Relaxed structures from a DFT study of an adlayer of CH on Al-terminated θ-CuAl2(001)

They can include metastable forms and reference structures, such as a clean host or a free molecule. Learned potentials proposed many of the starting structures, and made any amorphous part.

A slab (Al64C14Cu24H14), relaxed in rev-vdW-DF2 with the first 48 atoms held:
116
Lattice="12.0884 0 0 0 12.0884 0 0 0 22.5" pbc="T T F"
Al 3.979 0.957 6
Al 10.023 0.957 6
Al 0.957 2.065 6
Al 7.001 2.065 6
Al 5.088 3.979 6
Al 11.132 3.979 6
Al 2.065 5.088 6
Al 8.11 5.088 6
Al 3.979 7.001 6
Al 10.023 7.001 6
Al 0.957 8.11 6
Al 7.001 8.11 6
Al 5.088 10.023 6
Al 11.132 10.023 6
Al 2.065 11.132 6
Al 8.11 11.132 6
Cu 0 0 7.218
Cu 6.044 0 7.218
Cu 3.022 3.022 7.218
Cu 9.066 3.022 7.218
Cu 0 6.044 7.218
Cu 6.044 6.044 7.218
Cu 3.022 9.066 7.218
Cu 9.066 9.066 7.218
Al 2.065 0.957 8.435
Al 8.11 0.957 8.435
Al 5.088 2.065 8.435
Al 11.132 2.065 8.435
Al 0.957 3.979 8.435
Al 7.001 3.979 8.435
Al 3.979 5.088 8.435
Al 10.023 5.088 8.435
Al 2.065 7.001 8.435
Al 8.11 7.001 8.435
Al 5.088 8.11 8.435
Al 11.132 8.11 8.435
Al 0.957 10.023 8.435
Al 7.001 10.023 8.435
Al 3.979 11.132 8.435
Al 10.023 11.132 8.435
Cu 0 0 9.653
Cu 6.044 0 9.653
Cu 3.022 3.022 9.653
Cu 9.066 3.022 9.653
Cu 0 6.044 9.653
Cu 6.044 6.044 9.653
Cu 3.022 9.066 9.653
Cu 9.066 9.066 9.653
Al 0.877 2.12 10.712
Al 6.951 2.072 10.75
Al 2.178 5.153 10.734
Al 8.188 5.156 10.746
Al 2.075 11.162 10.737
Al 9.964 0.97 10.838
Al 0.916 8.159 10.817
Al 6.963 8.16 10.761
Al 8.102 11.098 10.768
Al 4.007 0.946 10.854
Al 5.09 4.016 10.875
Al 11.07 4.073 10.92
Al 4.096 7.171 10.921
Al 11.067 10.073 10.873
Al 10.168 7.04 10.988
Al 4.984 10.066 10.954
Cu 11.988 0.062 12.022
Cu 3.08 2.956 12.004
Cu 6.11 6.043 12.044
Cu 8.982 2.995 12.052
Cu 0.188 6.009 12.063
Cu 9.048 9.007 12.074
Cu 2.861 9.183 12.091
Cu 6.065 12.029 12.07
Al 2.258 6.86 13.019
Al 0.933 10.166 13.241
Al 0.549 3.907 13.337
Al 2.388 1.093 13.551
Al 8.515 1.056 13.576
Al 6.759 4.171 13.693
Al 6.819 10.164 13.695
C 0.729 0.135 13.79
C 2.29 3.158 13.779
Al 11.287 7.386 13.839
C 6.793 0.199 13.888
C 8.457 3.228 13.921
C 6.654 6.224 13.935
Al 8.353 7.173 13.879
Al 3.965 10.515 13.896
C 8.498 9.216 13.964
Al 4.995 7.412 14.053
Al 10.184 10.378 14.083
Al 3.78 4.373 14.245
Al 5.231 1.375 14.331
Al 11.341 1.309 14.447
C 11.767 9.204 14.394
Al 9.98 4.371 14.46
C 3.424 6.29 14.475
C 5.285 9.269 14.542
C 3.723 0.206 14.649
C 9.846 0.126 14.691
C 5.331 3.293 14.71
C 9.911 6.302 14.702
H 0.627 11.643 14.736
H 2.362 2.731 14.81
C 11.489 3.224 14.796
H 8.39 2.634 14.867
H 6.31 5.862 14.932
H 6.656 11.837 14.906
H 8.841 8.973 15
H 2.946 6.518 15.448
H 0.02 9.239 15.449
H 9.273 0.129 15.642
H 3.241 0.199 15.648
H 0.089 3.461 15.632
H 5.494 9.347 15.632
H 5.733 3.449 15.737
H 9.845 6.551 15.786

A slab (Al64C14Cu24H14), relaxed in rev-vdW-DF2 with the first 48 atoms held:
116
Lattice="12.0884 0 0 0 12.0884 0 0 0 22.5" pbc="T T F"
Al 3.979 0.957 6
Al 10.023 0.957 6
Al 0.957 2.065 6
Al 7.001 2.065 6
Al 5.088 3.979 6
Al 11.132 3.979 6
Al 2.065 5.088 6
Al 8.11 5.088 6
Al 3.979 7.001 6
Al 10.023 7.001 6
Al 0.957 8.11 6
Al 7.001 8.11 6
Al 5.088 10.023 6
Al 11.132 10.023 6
Al 2.065 11.132 6
Al 8.11 11.132 6
Cu 0 0 7.218
Cu 6.044 0 7.218
Cu 3.022 3.022 7.218
Cu 9.066 3.022 7.218
Cu 0 6.044 7.218
Cu 6.044 6.044 7.218
Cu 3.022 9.066 7.218
Cu 9.066 9.066 7.218
Al 2.065 0.957 8.435
Al 8.11 0.957 8.435
Al 5.088 2.065 8.435
Al 11.132 2.065 8.435
Al 0.957 3.979 8.435
Al 7.001 3.979 8.435
Al 3.979 5.088 8.435
Al 10.023 5.088 8.435
Al 2.065 7.001 8.435
Al 8.11 7.001 8.435
Al 5.088 8.11 8.435
Al 11.132 8.11 8.435
Al 0.957 10.023 8.435
Al 7.001 10.023 8.435
Al 3.979 11.132 8.435
Al 10.023 11.132 8.435
Cu 0 0 9.653
Cu 6.044 0 9.653
Cu 3.022 3.022 9.653
Cu 9.066 3.022 9.653
Cu 0 6.044 9.653
Cu 6.044 6.044 9.653
Cu 3.022 9.066 9.653
Cu 9.066 9.066 9.653
Al 0.931 2.047 10.741
Al 6.921 2.129 10.726
Al 0.931 8.091 10.741
Al 6.921 8.173 10.726
Al 2.136 5.149 10.755
Al 8.124 5.122 10.811
Al 2.137 11.193 10.755
Al 8.124 11.166 10.811
Al 4.076 1.017 10.948
Al 10.083 0.979 10.87
Al 11.14 4.006 10.855
Al 5.016 4.107 10.922
Al 10.082 7.023 10.87
Al 4.075 7.061 10.948
Al 11.14 10.05 10.855
Al 5.015 10.151 10.923
Cu 2.925 2.997 12.04
Cu 9.152 3.004 12.033
Cu 2.924 9.041 12.04
Cu 9.152 9.049 12.033
Cu 6.159 0.087 12.091
Cu 0.086 5.993 12.063
Cu 6.159 6.131 12.09
Cu 0.087 12.038 12.062
Al 8.085 1.028 13.244
Al 8.085 7.072 13.244
Al 6.465 3.995 13.353
Al 6.466 10.04 13.354
Al 1.948 1.147 13.619
Al 1.948 7.191 13.621
C 8.133 3.084 13.72
Al 0.249 4.053 13.669
C 8.133 9.128 13.72
Al 0.249 10.098 13.67
Al 4.849 1.423 13.787
C 2.002 3.197 13.81
Al 4.849 7.467 13.787
C 2.002 9.241 13.811
C 0.273 0.166 14.009
C 0.273 6.211 14.009
Al 3.618 4.389 14.134
Al 3.617 10.433 14.133
Al 9.514 4.32 14.434
Al 9.513 10.364 14.434
C 3.476 0.245 14.49
Al 10.799 1.276 14.486
C 5.124 3.228 14.536
C 3.476 6.289 14.491
Al 10.798 7.321 14.486
C 5.124 9.272 14.535
C 9.172 0.179 14.652
H 8.192 2.577 14.711
C 9.171 6.223 14.652
H 8.193 8.62 14.711
H 2.295 2.852 14.839
H 2.296 8.898 14.839
C 11.025 3.196 14.871
H 0.648 5.655 14.902
C 11.024 9.24 14.871
H 0.652 11.701 14.901
H 3.314 0.412 15.578
H 8.604 0.39 15.583
H 5.556 3.224 15.556
H 8.603 6.433 15.583
H 3.315 6.457 15.579
H 5.554 9.268 15.556
H 11.578 3.365 15.822
H 11.576 9.41 15.822

A slab (Al64C14Cu24H14), relaxed in rev-vdW-DF2 with the first 48 atoms held:
116
Lattice="12.0884 0 0 0 12.0884 0 0 0 22.5" pbc="T T F"
Al 3.979 0.957 6
Al 10.023 0.957 6
Al 0.957 2.065 6
Al 7.001 2.065 6
Al 5.088 3.979 6
Al 11.132 3.979 6
Al 2.065 5.088 6
Al 8.11 5.088 6
Al 3.979 7.001 6
Al 10.023 7.001 6
Al 0.957 8.11 6
Al 7.001 8.11 6
Al 5.088 10.023 6
Al 11.132 10.023 6
Al 2.065 11.132 6
Al 8.11 11.132 6
Cu 0 0 7.218
Cu 6.044 0 7.218
Cu 3.022 3.022 7.218
Cu 9.066 3.022 7.218
Cu 0 6.044 7.218
Cu 6.044 6.044 7.218
Cu 3.022 9.066 7.218
Cu 9.066 9.066 7.218
Al 2.065 0.957 8.435
Al 8.11 0.957 8.435
Al 5.088 2.065 8.435
Al 11.132 2.065 8.435
Al 0.957 3.979 8.435
Al 7.001 3.979 8.435
Al 3.979 5.088 8.435
Al 10.023 5.088 8.435
Al 2.065 7.001 8.435
Al 8.11 7.001 8.435
Al 5.088 8.11 8.435
Al 11.132 8.11 8.435
Al 0.957 10.023 8.435
Al 7.001 10.023 8.435
Al 3.979 11.132 8.435
Al 10.023 11.132 8.435
Cu 0 0 9.653
Cu 6.044 0 9.653
Cu 3.022 3.022 9.653
Cu 9.066 3.022 9.653
Cu 0 6.044 9.653
Cu 6.044 6.044 9.653
Cu 3.022 9.066 9.653
Cu 9.066 9.066 9.653
Al 0.9 2.129 10.744
Al 2.135 5.116 10.728
Al 8.157 5.111 10.745
Al 6.945 8.174 10.743
Al 2.113 11.155 10.745
Al 8.18 11.16 10.727
Al 6.979 2.096 10.822
Al 0.935 8.14 10.822
Al 4.027 0.991 10.877
Al 10.041 1.078 10.904
Al 5.046 4.026 10.867
Al 11.016 3.999 10.946
Al 10.071 7.035 10.877
Al 3.997 7.122 10.903
Al 4.972 10.044 10.946
Al 11.091 10.069 10.867
Cu 12.068 0.041 12.019
Cu 2.993 3.004 12.036
Cu 0.035 5.936 12.038
Cu 6.024 6.086 12.019
Cu 9.037 9.048 12.036
Cu 6.08 11.981 12.038
Cu 8.937 3.074 12.123
Cu 2.893 9.118 12.123
Al 7.036 4.111 13.266
Al 0.992 10.155 13.267
Al 8.738 0.86 13.386
Al 2.693 6.905 13.385
Al 2.573 1.068 13.553
Al 8.618 7.113 13.553
Al 0.962 4.088 13.695
Al 7.006 10.133 13.693
C 0.886 0.134 13.767
C 7.005 0.085 13.785
Al 10.207 4.405 13.843
C 0.961 6.128 13.785
C 6.931 6.178 13.767
Al 4.163 10.449 13.843
C 2.648 3.166 13.957
C 8.692 9.211 13.958
Al 5.48 1.314 14.194
Al 11.526 7.358 14.195
Al 11.462 1.319 14.339
Al 4.229 4.306 14.315
Al 5.418 7.363 14.339
Al 10.273 10.35 14.317
C 5.838 3.202 14.537
C 11.883 9.246 14.538
C 3.951 0.168 14.581
C 11.546 3.227 14.61
C 9.996 6.212 14.581
C 5.503 9.271 14.61
C 9.988 0.154 14.737
H 6.794 5.657 14.743
C 3.944 6.198 14.736
H 0.751 11.701 14.743
H 0.763 5.834 14.85
H 6.805 11.878 14.85
H 2.645 2.584 14.909
H 8.685 8.628 14.909
H 6.32 3.336 15.529
H 0.276 9.38 15.531
H 3.542 0.16 15.614
H 9.364 0.292 15.643
H 9.589 6.205 15.614
H 3.318 6.334 15.641
H 11.695 3.466 15.686
H 5.653 9.511 15.686

A slab (Al64C14Cu24H14), relaxed in rev-vdW-DF2 with the first 48 atoms held:
116
Lattice="12.0884 0 0 0 12.0884 0 0 0 22.5" pbc="T T F"
Al 3.979 0.957 6
Al 10.023 0.957 6
Al 0.957 2.065 6
Al 7.001 2.065 6
Al 5.088 3.979 6
Al 11.132 3.979 6
Al 2.065 5.088 6
Al 8.11 5.088 6
Al 3.979 7.001 6
Al 10.023 7.001 6
Al 0.957 8.11 6
Al 7.001 8.11 6
Al 5.088 10.023 6
Al 11.132 10.023 6
Al 2.065 11.132 6
Al 8.11 11.132 6
Cu 0 0 7.218
Cu 6.044 0 7.218
Cu 3.022 3.022 7.218
Cu 9.066 3.022 7.218
Cu 0 6.044 7.218
Cu 6.044 6.044 7.218
Cu 3.022 9.066 7.218
Cu 9.066 9.066 7.218
Al 2.065 0.957 8.435
Al 8.11 0.957 8.435
Al 5.088 2.065 8.435
Al 11.132 2.065 8.435
Al 0.957 3.979 8.435
Al 7.001 3.979 8.435
Al 3.979 5.088 8.435
Al 10.023 5.088 8.435
Al 2.065 7.001 8.435
Al 8.11 7.001 8.435
Al 5.088 8.11 8.435
Al 11.132 8.11 8.435
Al 0.957 10.023 8.435
Al 7.001 10.023 8.435
Al 3.979 11.132 8.435
Al 10.023 11.132 8.435
Cu 0 0 9.653
Cu 6.044 0 9.653
Cu 3.022 3.022 9.653
Cu 9.066 3.022 9.653
Cu 0 6.044 9.653
Cu 6.044 6.044 9.653
Cu 3.022 9.066 9.653
Cu 9.066 9.066 9.653
Al 0.929 2.087 10.732
Al 6.899 2.116 10.723
Al 2.186 5.182 10.724
Al 8.094 11.115 10.747
Al 9.996 0.931 10.823
Al 8.17 5.131 10.792
Al 0.94 8.105 10.806
Al 6.946 8.186 10.766
Al 11.12 10.066 10.823
Al 2.084 11.143 10.773
Al 3.976 0.973 10.863
Al 11.086 3.964 10.864
Al 5.063 4.13 10.938
Al 10.109 7.063 10.87
Al 4.125 7.141 11.025
Al 4.949 10.059 10.97
Cu 12.041 0.051 12.032
Cu 9.047 2.893 12.026
Cu 3.02 3.031 12.024
Cu 0.005 5.904 12.028
Cu 9.108 9.109 12.024
Cu 6.028 12.048 12.045
Cu 6.293 6.139 12.117
Cu 2.804 9.109 12.136
Al 0.769 10.091 13.217
Al 6.683 3.932 13.297
Al 8.302 7.09 13.263
Al 2.339 6.934 13.362
Al 8.543 1.008 13.601
Al 2.34 1.111 13.551
Al 6.845 10.175 13.635
Al 0.634 4.073 13.697
C 0.669 0.176 13.836
C 6.815 0.151 13.844
C 8.393 3.143 13.841
C 2.348 3.177 13.861
C 0.64 6.14 13.873
Al 5.099 7.459 13.852
C 8.505 9.219 13.881
Al 3.987 10.475 13.851
Al 11.165 7.355 14.131
Al 5.242 1.321 14.264
Al 3.91 4.358 14.258
Al 10.08 10.367 14.343
Al 9.849 4.339 14.393
C 9.557 6.269 14.546
C 11.657 9.216 14.512
C 5.35 9.26 14.515
C 3.712 0.176 14.579
Al 11.302 1.323 14.556
C 5.421 3.229 14.639
C 3.757 6.268 14.561
H 0.7 11.585 14.72
C 9.808 0.147 14.84
H 8.261 2.625 14.821
H 8.579 8.588 14.791
H 2.519 2.708 14.86
C 11.386 3.251 14.871
H 0.525 5.79 14.925
H 6.629 11.825 14.869
H 9.134 6.5 15.548
H 0.097 9.28 15.488
H 3.279 0.163 15.6
H 6.009 3.421 15.559
H 3.397 6.493 15.587
H 5.55 9.29 15.606
H 9.181 0.247 15.752
H 11.879 3.482 15.841
